Relaxed structures from a DFT study of Co on Cu's site at the 1/2⟨110⟩ edge dislocation in Cu (Fm-3m)

They can include metastable forms and reference structures, such as a clean host or a free molecule. Learned potentials proposed many of the starting structures, and made any amorphous part.

The defect in the dipole's cell (CoCu743, net moment 1 μB), relaxed in PBEsol with the first 498 atoms held:
744
Lattice="39.2928 0 0 0.0652 24.6673 2.1821 0 0 8.7284" pbc="T T T"
Cu 5.089 1.185 0.643
Cu 7.713 1.241 0.63
Cu 12.999 1.242 0.629
Cu 15.63 1.194 0.639
Cu 10.354 1.254 0.627
Cu 18.799 7.198 0.646
Cu 26.096 0.787 0.714
Cu 28.706 0.751 0.716
Cu 31.32 0.75 0.717
Cu 33.928 0.782 0.716
Cu 23.487 0.863 0.704
Cu 36.534 0.855 0.705
Cu 20.872 0.974 0.684
Cu 39.145 0.963 0.687
Cu 2.47 1.083 0.664
Cu 18.251 1.096 0.66
Cu 4.413 7.314 0.707
Cu 16.393 7.328 0.745
Cu 6.801 7.376 0.841
Cu 14.007 7.36 0.882
Cu 9.194 7.347 0.952
Cu 11.606 7.337 0.968
Cu 11.69 3.262 1.247
Cu 1.09 3.043 1.344
Cu 19.637 3.057 1.338
Cu 3.714 3.163 1.313
Cu 6.355 3.248 1.277
Cu 14.358 3.248 1.267
Cu 17.007 3.177 1.303
Cu 9.016 3.266 1.251
Cu 27.433 2.8 1.384
Cu 30.016 2.782 1.385
Cu 32.599 2.797 1.386
Cu 35.184 2.846 1.381
Cu 22.25 2.94 1.364
Cu 24.846 2.852 1.379
Cu 37.776 2.931 1.367
Cu 0.648 9.191 1.385
Cu 20.147 9.207 1.397
Cu 3.089 9.328 1.43
Cu 17.708 9.346 1.448
Cu 5.526 9.432 1.498
Cu 15.269 9.433 1.52
Cu 2.964 15.559 1.514
Cu 5.437 15.64 1.531
Cu 15.375 15.643 1.532
Cu 17.848 15.568 1.511
Cu 7.921 15.679 1.546
Cu 12.893 15.679 1.548
Cu 10.399 9.442 1.607
Cu 12.832 9.444 1.587
Cu 7.966 9.455 1.571
Cu 10.407 15.689 1.554
Cu 10.356 5.27 1.825
Cu 13.034 5.269 1.841
Cu 4.961 5.233 1.935
Cu 15.742 5.24 1.909
Cu 7.671 5.276 1.856
Cu 21.044 5.02 2.031
Cu 38.989 5.01 2.039
Cu 2.3 5.124 2.001
Cu 18.425 5.138 1.986
Cu 23.625 4.925 2.056
Cu 36.414 4.918 2.061
Cu 1.818 11.341 2.164
Cu 18.982 11.357 2.171
Cu 4.266 11.46 2.203
Cu 6.72 11.522 2.248
Cu 16.533 11.468 2.212
Cu 27.432 23.404 2.246
Cu 30.076 23.39 2.249
Cu 32.718 23.4 2.246
Cu 24.803 23.457 2.235
Cu 35.344 23.451 2.234
Cu 37.963 23.549 2.213
Cu 22.181 23.559 2.213
Cu 1.288 23.669 2.191
Cu 19.561 23.681 2.189
Cu 3.9 23.779 2.171
Cu 16.947 23.789 2.17
Cu 6.506 23.856 2.16
Cu 9.114 23.892 2.158
Cu 11.727 23.894 2.159
Cu 14.338 23.862 2.16
Cu 9.175 11.532 2.286
Cu 11.625 11.528 2.291
Cu 14.078 11.518 2.26
Cu 1.626 17.575 2.27
Cu 19.193 17.585 2.266
Cu 4.123 17.67 2.273
Cu 6.636 17.729 2.274
Cu 14.188 17.732 2.275
Cu 16.699 17.677 2.273
Cu 9.154 17.755 2.276
Cu 11.671 17.755 2.277
Cu 3.779 1.138 2.835
Cu 6.399 1.22 2.817
Cu 14.316 1.224 2.814
Cu 16.941 1.15 2.831
Cu 9.031 1.251 2.81
Cu 11.678 1.251 2.809
Cu 0.765 7.115 2.794
Cu 20.02 7.13 2.805
Cu 3.209 7.248 2.841
Cu 30.013 0.746 2.898
Cu 24.791 0.82 2.893
Cu 27.4 0.765 2.898
Cu 32.625 0.761 2.899
Cu 35.231 0.814 2.894
Cu 22.18 0.915 2.877
Cu 37.838 0.906 2.879
Cu 1.16 1.023 2.858
Cu 19.562 1.036 2.854
Cu 17.591 7.269 2.869
Cu 3.01 13.484 2.937
Cu 17.794 13.494 2.938
Cu 5.608 7.36 2.953
Cu 15.2 7.36 2.996
Cu 5.47 13.57 2.965
Cu 7.936 13.607 2.993
Cu 10.403 13.612 3.007
Cu 12.869 13.604 2.997
Cu 15.334 13.572 2.97
Cu 0.148 19.567 3.039
Cu 20.692 19.578 3.042
Cu 2.738 19.674 3.008
Cu 18.099 19.684 3.009
Cu 5.306 19.753 2.991
Cu 7.864 19.8 2.985
Cu 10.417 19.815 2.985
Cu 12.971 19.803 2.987
Cu 15.529 19.76 2.993
Cu 12.81 7.347 3.118
Cu 7.995 7.365 3.088
Cu 10.399 7.336 3.155
Cu 7.683 3.263 3.444
Cu 10.353 3.264 3.428
Cu 13.026 3.259 3.437
Cu 20.946 2.996 3.534
Cu 39.077 2.984 3.539
Cu 2.4 3.104 3.512
Cu 18.324 3.12 3.504
Cu 5.032 3.214 3.477
Cu 15.685 3.222 3.467
Cu 26.14 2.821 3.565
Cu 28.725 2.787 3.567
Cu 31.308 2.786 3.568
Cu 33.891 2.817 3.567
Cu 23.549 2.892 3.555
Cu 36.479 2.884 3.558
Cu 1.87 9.259 3.587
Cu 18.926 9.278 3.602
Cu 4.307 9.389 3.643
Cu 14.05 9.445 3.74
Cu 16.489 9.4 3.664
Cu 6.747 9.452 3.719
Cu 1.733 15.503 3.684
Cu 19.077 15.513 3.68
Cu 4.199 15.605 3.705
Cu 16.613 15.611 3.704
Cu 6.678 15.664 3.721
Cu 9.164 15.687 3.733
Cu 11.65 15.686 3.735
Cu 14.135 15.665 3.723
Cu 22.108 21.536 3.732
Cu 38.032 21.527 3.731
Cu 1.356 21.648 3.703
Cu 19.487 21.659 3.703
Cu 3.956 21.751 3.683
Cu 6.545 21.821 3.673
Cu 14.296 21.827 3.674
Cu 16.885 21.76 3.683
Cu 9.128 21.856 3.671
Cu 11.711 21.858 3.672
Cu 9.183 9.448 3.778
Cu 11.615 9.441 3.786
Cu 9.018 5.274 4.016
Cu 11.693 5.269 4.009
Cu 17.093 5.196 4.133
Cu 6.315 5.265 4.074
Cu 14.385 5.262 4.051
Cu 22.338 4.968 4.228
Cu 37.699 4.961 4.234
Cu 0.993 5.065 4.204
Cu 19.741 5.077 4.194
Cu 3.622 5.183 4.154
Cu 5.203 23.822 4.347
Cu 15.642 23.831 4.346
Cu 7.809 23.879 4.34
Cu 10.42 23.897 4.341
Cu 13.033 23.882 4.341
Cu 3.041 11.406 4.365
Cu 17.758 11.419 4.373
Cu 5.492 11.499 4.407
Cu 15.305 11.501 4.418
Cu 0.389 17.517 4.444
Cu 20.428 17.526 4.438
Cu 26.115 23.425 4.424
Cu 28.753 23.394 4.43
Cu 31.399 23.391 4.43
Cu 34.033 23.419 4.424
Cu 23.492 23.503 4.407
Cu 36.653 23.495 4.406
Cu 20.87 23.62 4.383
Cu 39.272 23.609 4.384
Cu 2.595 23.727 4.363
Cu 18.253 23.739 4.361
Cu 7.948 11.531 4.452
Cu 10.4 11.53 4.475
Cu 12.851 11.526 4.461
Cu 2.872 17.626 4.455
Cu 17.949 17.636 4.453
Cu 5.379 17.704 4.455
Cu 7.895 17.745 4.457
Cu 12.93 17.747 4.459
Cu 15.445 17.709 4.456
Cu 10.413 17.758 4.459
Cu 20.872 0.974 5.048
Cu 2.47 1.083 5.029
Cu 18.251 1.096 5.024
Cu 5.089 1.185 5.007
Cu 7.713 1.241 4.994
Cu 12.999 1.242 4.993
Cu 15.63 1.194 5.003
Cu 10.354 1.254 4.991
Cu 21.253 7.069 4.975
Cu 38.819 7.058 4.969
Cu 1.993 7.179 4.992
Cu 18.799 7.198 5.011
Cu 26.096 0.787 5.079
Cu 28.706 0.751 5.08
Cu 31.32 0.75 5.081
Cu 33.928 0.782 5.08
Cu 23.487 0.863 5.068
Cu 36.534 0.855 5.07
Cu 39.145 0.963 5.051
Cu 4.413 7.314 5.071
Cu 16.393 7.328 5.109
Cu 1.784 13.423 5.105
Cu 19.02 13.436 5.105
Cu 4.239 13.533 5.133
Cu 16.565 13.54 5.136
Cu 6.801 7.376 5.206
Cu 14.007 7.36 5.246
Cu 6.703 13.594 5.162
Cu 9.17 13.612 5.185
Cu 11.636 13.61 5.187
Cu 14.101 13.593 5.167
Cu 22.005 19.517 5.248
Cu 38.132 19.508 5.243
Cu 1.447 19.623 5.204
Cu 19.391 19.634 5.205
Cu 4.023 19.717 5.18
Cu 16.812 19.727 5.182
Cu 6.586 19.781 5.169
Cu 9.141 19.811 5.166
Cu 11.694 19.812 5.167
Cu 14.249 19.785 5.171
Cu 9.194 7.347 5.316
Cu 11.606 7.337 5.332
Cu 6.355 3.248 5.641
Cu 14.358 3.248 5.632
Cu 9.016 3.266 5.615
Cu 11.69 3.262 5.612
Cu 27.433 2.8 5.749
Cu 35.184 2.846 5.746
Cu 22.25 2.94 5.728
Cu 24.846 2.852 5.743
Cu 37.776 2.931 5.731
Cu 1.09 3.043 5.708
Cu 19.637 3.057 5.702
Cu 3.714 3.163 5.677
Cu 17.007 3.177 5.668
Cu 30.016 2.782 5.75
Cu 32.599 2.797 5.75
Cu 0.648 9.191 5.75
Cu 20.147 9.207 5.761
Cu 3.089 9.328 5.794
Cu 17.708 9.346 5.812
Cu 5.526 9.432 5.862
Cu 15.269 9.433 5.884
Cu 7.966 9.455 5.936
Cu 2.964 15.559 5.878
Cu 5.437 15.64 5.896
Cu 15.375 15.643 5.896
Cu 17.848 15.568 5.875
Cu 7.921 15.679 5.91
Cu 10.407 15.689 5.918
Cu 12.893 15.679 5.912
Cu 23.424 21.477 5.933
Cu 36.717 21.469 5.93
Cu 20.795 21.598 5.898
Cu 39.343 21.589 5.898
Cu 2.658 21.703 5.874
Cu 18.184 21.713 5.874
Cu 5.251 21.791 5.859
Cu 7.837 21.843 5.854
Cu 13.003 21.847 5.855
Cu 15.589 21.798 5.86
Cu 10.42 21.861 5.854
Cu 10.399 9.442 5.971
Cu 12.832 9.444 5.951
Cu 7.671 5.276 6.22
Cu 10.356 5.27 6.189
Cu 13.034 5.268 6.205
Cu 18.425 5.138 6.35
Cu 4.961 5.233 6.299
Cu 15.742 5.24 6.273
Cu 23.625 4.925 6.421
Cu 36.414 4.918 6.425
Cu 21.044 5.02 6.395
Cu 38.989 5.01 6.403
Cu 2.3 5.124 6.365
Cu 1.818 11.341 6.528
Cu 18.982 11.357 6.535
Cu 3.9 23.779 6.536
Cu 16.947 23.789 6.534
Cu 6.506 23.856 6.524
Cu 9.114 23.892 6.523
Cu 11.727 23.894 6.523
Cu 14.338 23.862 6.525
Cu 4.266 11.46 6.567
Cu 6.72 11.522 6.612
Cu 9.175 11.532 6.65
Cu 14.078 11.518 6.624
Cu 16.533 11.468 6.577
Cu 1.626 17.575 6.634
Cu 19.193 17.585 6.631
Cu 4.123 17.67 6.637
Cu 6.636 17.729 6.638
Cu 14.188 17.732 6.639
Cu 16.699 17.677 6.637
Cu 9.154 17.755 6.641
Cu 11.671 17.755 6.642
Cu 27.432 23.404 6.61
Cu 30.076 23.39 6.613
Cu 32.718 23.4 6.61
Cu 24.803 23.457 6.599
Cu 35.344 23.451 6.598
Cu 37.963 23.549 6.577
Cu 22.181 23.559 6.577
Cu 1.288 23.669 6.555
Cu 19.561 23.681 6.553
Cu 11.625 11.528 6.655
Cu 22.18 0.915 7.241
Cu 37.838 0.906 7.243
Cu 1.16 1.023 7.222
Cu 19.562 1.036 7.218
Cu 3.779 1.138 7.199
Cu 6.399 1.22 7.181
Cu 14.316 1.224 7.178
Cu 16.941 1.15 7.195
Cu 9.031 1.251 7.173
Cu 11.678 1.251 7.173
Cu 0.765 7.115 7.157
Cu 20.02 7.13 7.168
Cu 3.209 7.248 7.204
Cu 17.591 7.269 7.233
Cu 30.013 0.746 7.262
Cu 24.791 0.82 7.256
Cu 27.4 0.765 7.262
Cu 32.625 0.761 7.263
Cu 35.231 0.814 7.258
Cu 5.608 7.36 7.316
Cu 3.01 13.484 7.302
Cu 17.794 13.494 7.303
Cu 5.47 13.57 7.33
Cu 15.334 13.572 7.334
Cu 7.864 19.8 7.349
Cu 10.417 19.815 7.349
Cu 15.2 7.36 7.36
Cu 7.936 13.607 7.357
Cu 10.403 13.612 7.371
Cu 12.869 13.604 7.362
Cu 0.148 19.567 7.403
Cu 20.692 19.578 7.406
Cu 2.738 19.674 7.372
Cu 18.099 19.684 7.374
Cu 5.306 19.753 7.355
Cu 12.971 19.803 7.351
Cu 15.529 19.76 7.357
Cu 10.399 7.336 7.519
Cu 12.809 7.347 7.482
Cu 7.995 7.365 7.452
Cu 5.032 3.214 7.841
Cu 15.685 3.222 7.83
Cu 7.683 3.263 7.808
Cu 10.353 3.264 7.792
Cu 13.026 3.259 7.801
Cu 26.14 2.821 7.929
Cu 28.725 2.787 7.931
Cu 31.308 2.786 7.932
Cu 33.891 2.817 7.931
Cu 23.549 2.892 7.919
Cu 36.479 2.884 7.921
Cu 20.946 2.996 7.898
Cu 39.077 2.984 7.902
Cu 2.4 3.104 7.875
Cu 18.324 3.12 7.868
Cu 1.87 9.259 7.951
Cu 18.926 9.278 7.965
Cu 4.307 9.389 8.007
Cu 16.489 9.4 8.028
Cu 1.733 15.503 8.049
Cu 19.077 15.513 8.045
Cu 3.956 21.751 8.048
Cu 6.545 21.821 8.037
Cu 14.296 21.827 8.038
Cu 16.885 21.76 8.048
Cu 9.128 21.856 8.036
Cu 11.711 21.858 8.036
Cu 9.183 9.448 8.142
Cu 14.05 9.445 8.104
Cu 6.747 9.452 8.083
Cu 4.199 15.605 8.07
Cu 16.613 15.611 8.069
Cu 6.678 15.664 8.086
Cu 9.164 15.687 8.098
Cu 11.65 15.686 8.099
Cu 14.135 15.665 8.088
Cu 22.108 21.536 8.097
Cu 38.032 21.527 8.095
Cu 1.356 21.648 8.067
Cu 19.487 21.659 8.067
Cu 11.615 9.441 8.15
Cu 6.315 5.265 8.438
Cu 9.018 5.274 8.38
Cu 11.693 5.269 8.373
Cu 14.385 5.262 8.414
Cu 3.622 5.183 8.518
Cu 17.093 5.196 8.497
Cu 22.338 4.968 8.592
Cu 37.699 4.961 8.597
Cu 0.993 5.065 8.568
Cu 19.741 5.077 8.558
Cu 3.041 11.406 8.729
Cu 17.758 11.419 8.737
Cu 20.87 23.62 8.748
Cu 39.272 23.609 8.749
Cu 2.595 23.727 8.727
Cu 18.253 23.739 8.725
Cu 5.203 23.822 8.711
Cu 15.642 23.831 8.711
Cu 7.809 23.879 8.705
Cu 10.42 23.897 8.706
Cu 13.033 23.882 8.706
Cu 5.492 11.499 8.771
Cu 7.948 11.531 8.816
Cu 10.4 11.53 8.839
Cu 12.851 11.526 8.825
Cu 15.305 11.501 8.782
Cu 0.389 17.517 8.809
Cu 20.428 17.526 8.803
Cu 2.872 17.626 8.82
Cu 17.949 17.636 8.818
Cu 5.379 17.704 8.82
Cu 7.895 17.745 8.822
Cu 12.93 17.747 8.823
Cu 15.445 17.709 8.821
Cu 10.413 17.758 8.824
Cu 26.115 23.425 8.789
Cu 28.753 23.394 8.795
Cu 31.399 23.391 8.795
Cu 34.033 23.419 8.789
Cu 23.492 23.503 8.771
Cu 36.653 23.495 8.771
Cu 21.253 7.069 9.338
Cu 38.819 7.058 9.332
Cu 1.993 7.179 9.356
Cu 1.784 13.423 9.47
Cu 19.02 13.436 9.47
Cu 4.239 13.533 9.498
Cu 16.565 13.54 9.501
Cu 6.703 13.594 9.527
Cu 9.17 13.612 9.549
Cu 14.101 13.593 9.532
Cu 4.023 19.717 9.545
Cu 16.812 19.727 9.546
Cu 6.586 19.781 9.534
Cu 9.141 19.811 9.531
Cu 11.694 19.812 9.532
Cu 14.249 19.785 9.536
Cu 11.636 13.61 9.552
Cu 22.005 19.517 9.613
Cu 38.132 19.508 9.608
Cu 1.447 19.623 9.568
Cu 19.391 19.634 9.57
Cu 2.658 21.703 10.239
Cu 18.184 21.713 10.239
Cu 5.251 21.791 10.224
Cu 7.837 21.843 10.218
Cu 13.003 21.847 10.22
Cu 15.589 21.798 10.224
Cu 10.42 21.861 10.219
Cu 23.424 21.477 10.297
Cu 36.717 21.469 10.295
Cu 20.795 21.598 10.263
Cu 39.343 21.589 10.263
Cu 25.072 9.006 1.345
Cu 27.554 8.97 1.328
Cu 30.038 8.959 1.321
Cu 32.523 8.965 1.328
Cu 35.008 8.998 1.342
Cu 22.6 9.086 1.366
Cu 37.483 9.075 1.36
Cu 25.181 15.216 1.364
Cu 34.922 15.206 1.371
Cu 22.742 15.31 1.434
Cu 37.36 15.303 1.44
Cu 0.508 15.44 1.487
Cu 20.303 15.45 1.482
Cu 28.847 17.301 1.914
Cu 31.257 17.294 1.92
Cu 26.448 17.282 2.008
Cu 33.653 17.269 2.023
Cu 28.745 4.834 2.071
Cu 31.297 4.832 2.072
Cu 26.189 4.862 2.068
Cu 33.852 4.858 2.071
Cu 28.817 11.046 2.055
Cu 31.273 11.043 2.055
Cu 33.742 11.048 2.075
Cu 23.885 11.112 2.106
Cu 26.349 11.055 2.076
Cu 36.207 11.102 2.103
Cu 21.429 11.22 2.137
Cu 38.664 11.208 2.132
Cu 24.061 17.326 2.143
Cu 36.041 17.319 2.158
Cu 21.651 17.459 2.235
Cu 38.456 17.452 2.244
Cu 24.998 6.941 2.784
Cu 27.513 6.901 2.78
Cu 30.029 6.888 2.779
Cu 32.546 6.898 2.781
Cu 35.064 6.934 2.784
Cu 22.495 7.017 2.787
Cu 37.572 7.008 2.784
Cu 25.144 13.148 2.826
Cu 27.607 13.119 2.782
Co 30.049 13.113 2.766
Cu 32.491 13.112 2.784
Cu 34.954 13.138 2.828
Cu 22.69 13.236 2.871
Cu 37.408 13.226 2.872
Cu 0.561 13.357 2.907
Cu 20.244 13.369 2.907
Cu 23.334 19.459 3.099
Cu 36.807 19.451 3.091
Cu 26.038 19.385 3.183
Cu 28.735 19.371 3.229
Cu 31.408 19.366 3.226
Cu 34.109 19.376 3.173
Cu 23.833 9.04 3.538
Cu 26.311 8.982 3.517
Cu 28.795 8.963 3.504
Cu 31.28 8.96 3.504
Cu 33.767 8.976 3.516
Cu 36.248 9.031 3.533
Cu 26.403 15.198 3.507
Cu 28.839 15.189 3.456
Cu 31.262 15.184 3.459
Cu 33.699 15.188 3.514
Cu 21.371 9.142 3.562
Cu 38.715 9.129 3.553
Cu 36.141 15.245 3.59
Cu 23.962 15.252 3.583
Cu 21.524 15.38 3.642
Cu 38.578 15.371 3.648
Cu 24.744 21.43 3.77
Cu 27.403 21.385 3.801
Cu 30.075 21.378 3.812
Cu 32.744 21.378 3.798
Cu 35.399 21.423 3.767
Cu 27.646 17.289 4.132
Cu 30.052 17.302 4.086
Cu 32.457 17.277 4.144
Cu 24.908 4.889 4.246
Cu 35.132 4.884 4.25
Cu 27.578 11.041 4.245
Cu 30.045 11.045 4.223
Cu 32.511 11.036 4.245
Cu 27.468 4.844 4.252
Cu 30.021 4.83 4.254
Cu 32.574 4.842 4.254
Cu 25.114 11.077 4.272
Cu 34.977 11.068 4.271
Cu 37.437 11.149 4.299
Cu 22.655 11.16 4.304
Cu 0.595 11.273 4.329
Cu 20.205 11.288 4.336
Cu 25.256 17.287 4.258
Cu 34.844 17.277 4.275
Cu 22.863 17.388 4.38
Cu 37.242 17.382 4.392
Cu 28.828 13.117 4.941
Cu 31.269 13.114 4.943
Cu 26.254 6.915 4.964
Cu 28.771 6.891 4.961
Cu 31.288 6.89 4.962
Cu 33.806 6.911 4.965
Cu 23.744 6.974 4.967
Cu 36.319 6.967 4.966
Cu 26.373 13.127 4.983
Cu 33.725 13.119 4.986
Cu 23.918 13.183 5.032
Cu 36.181 13.174 5.034
Cu 21.468 13.3 5.072
Cu 38.63 13.289 5.072
Cu 24.681 19.411 5.323
Cu 35.464 19.402 5.313
Cu 27.391 19.375 5.394
Cu 30.071 19.371 5.416
Cu 32.755 19.366 5.388
Cu 30.051 15.202 5.637
Cu 25.071 9.006 5.709
Cu 27.553 8.968 5.691
Cu 30.038 8.959 5.682
Cu 32.524 8.963 5.69
Cu 35.008 8.998 5.706
Cu 22.6 9.085 5.731
Cu 37.483 9.075 5.724
Cu 25.181 15.215 5.727
Cu 27.62 15.197 5.66
Cu 32.482 15.188 5.665
Cu 34.922 15.206 5.735
Cu 22.742 15.31 5.798
Cu 37.361 15.303 5.804
Cu 20.303 15.45 5.846
Cu 0.508 15.44 5.851
Cu 26.071 21.399 5.97
Cu 28.738 21.382 5.991
Cu 31.411 21.377 5.99
Cu 34.075 21.392 5.967
Cu 28.846 17.305 6.279
Cu 31.258 17.298 6.285
Cu 28.745 4.833 6.435
Cu 31.297 4.832 6.436
Cu 26.189 4.863 6.433
Cu 33.852 4.859 6.436
Cu 28.812 11.037 6.414
Cu 31.277 11.034 6.415
Cu 33.743 11.047 6.439
Cu 26.347 11.055 6.439
Cu 26.448 17.281 6.371
Cu 33.653 17.268 6.386
Cu 23.883 11.112 6.471
Cu 36.209 11.102 6.468
Cu 21.429 11.22 6.501
Cu 38.664 11.208 6.496
Cu 24.062 17.325 6.508
Cu 36.04 17.319 6.523
Cu 21.652 17.459 6.599
Cu 38.456 17.452 6.607
Cu 24.998 6.941 7.148
Cu 27.513 6.901 7.144
Cu 30.029 6.887 7.143
Cu 32.547 6.897 7.145
Cu 35.063 6.935 7.148
Cu 37.572 7.008 7.149
Cu 27.6 13.119 7.147
Cu 30.049 13.114 7.129
Cu 32.498 13.112 7.149
Cu 22.495 7.017 7.152
Cu 25.145 13.148 7.19
Cu 34.953 13.139 7.193
Cu 22.691 13.236 7.235
Cu 37.407 13.226 7.235
Cu 0.56 13.357 7.271
Cu 20.245 13.369 7.271
Cu 26.04 19.383 7.547
Cu 34.107 19.374 7.538
Cu 23.334 19.458 7.463
Cu 36.807 19.451 7.456
Cu 28.735 19.374 7.593
Cu 31.409 19.369 7.59
Cu 28.836 15.2 7.825
Cu 31.266 15.194 7.828
Cu 23.834 9.04 7.901
Cu 26.311 8.982 7.882
Cu 28.795 8.96 7.868
Cu 31.281 8.958 7.868
Cu 33.767 8.976 7.881
Cu 36.247 9.031 7.897
Cu 21.371 9.142 7.926
Cu 38.714 9.129 7.917
Cu 26.401 15.2 7.872
Cu 33.702 15.189 7.879
Cu 23.961 15.253 7.947
Cu 36.142 15.245 7.954
Cu 21.523 15.38 8.007
Cu 38.579 15.372 8.013
Cu 24.746 21.428 8.134
Cu 35.398 21.421 8.13
Cu 27.402 21.386 8.165
Cu 30.075 21.379 8.177
Cu 32.745 21.379 8.163
Cu 27.644 17.293 8.497
Cu 30.052 17.303 8.452
Cu 32.459 17.281 8.509
Cu 27.468 4.845 8.616
Cu 30.021 4.829 8.619
Cu 32.574 4.842 8.618
Cu 24.909 4.889 8.61
Cu 35.132 4.884 8.614
Cu 27.58 11.042 8.608
Cu 30.044 11.032 8.594
Cu 32.509 11.037 8.608
Cu 25.115 11.077 8.637
Cu 34.976 11.068 8.636
Cu 25.256 17.287 8.623
Cu 34.846 17.277 8.639
Cu 37.438 11.149 8.664
Cu 22.655 11.16 8.668
Cu 0.595 11.274 8.693
Cu 20.205 11.288 8.7
Cu 22.862 17.388 8.744
Cu 37.242 17.383 8.756
Cu 26.255 6.916 9.329
Cu 28.771 6.892 9.325
Cu 31.288 6.89 9.326
Cu 33.806 6.911 9.329
Cu 23.745 6.974 9.331
Cu 36.319 6.967 9.331
Cu 28.828 13.114 9.326
Cu 31.269 13.11 9.327
Cu 26.373 13.128 9.35
Cu 33.725 13.119 9.353
Cu 23.917 13.184 9.395
Cu 36.181 13.175 9.397
Cu 21.468 13.3 9.436
Cu 38.63 13.289 9.436
Cu 24.682 19.411 9.687
Cu 35.463 19.403 9.677
Cu 27.391 19.376 9.76
Cu 30.071 19.37 9.78
Cu 32.754 19.368 9.754
Cu 27.618 15.199 10.023
Cu 30.051 15.188 10.008
Cu 32.484 15.189 10.028
Cu 26.07 21.399 10.334
Cu 34.075 21.392 10.331
Cu 28.738 21.381 10.356
Cu 31.411 21.377 10.354
